Relaxed crystal structures

Sc4PSe3 (Cmmm), relaxed in r2SCAN:
{"group": "Cmmm", "cell": {"a": 7.732, "b": 10.879, "c": 3.812}, "sites": [["Sc", "4g", 0.2721, 0, 0], ["Sc", "4j", 0, 0.2646, 0.5], ["P", "2c", 0.5, 0, 0.5], ["Se", "2d", 0, 0, 0.5], ["Se", "4e", 0.25, 0.25, 0]]}

Sc4PSe3 (Cmmm), relaxed in PBEsol:
{"group": "Cmmm", "cell": {"a": 7.64, "b": 10.742, "c": 3.766}, "sites": [["Sc", "4g", 0.2708, 0, 0], ["Sc", "4j", 0, 0.2633, 0.5], ["P", "2c", 0.5, 0, 0.5], ["Se", "2d", 0, 0, 0.5], ["Se", "4e", 0.25, 0.25, 0]]}

BiSc4Te3 (R-3m), relaxed in r2SCAN:
{"group": "R-3m", "cell": {"a": 4.192, "c": 40.874}, "sites": [["Bi", "3a", 0, 0, 0], ["Sc", "6c", 0, 0, 0.1266], ["Sc", "6c", 0, 0, 0.3753], ["Te", "6c", 0, 0, 0.2491], ["Te", "3b", 0, 0, 0.5]]}
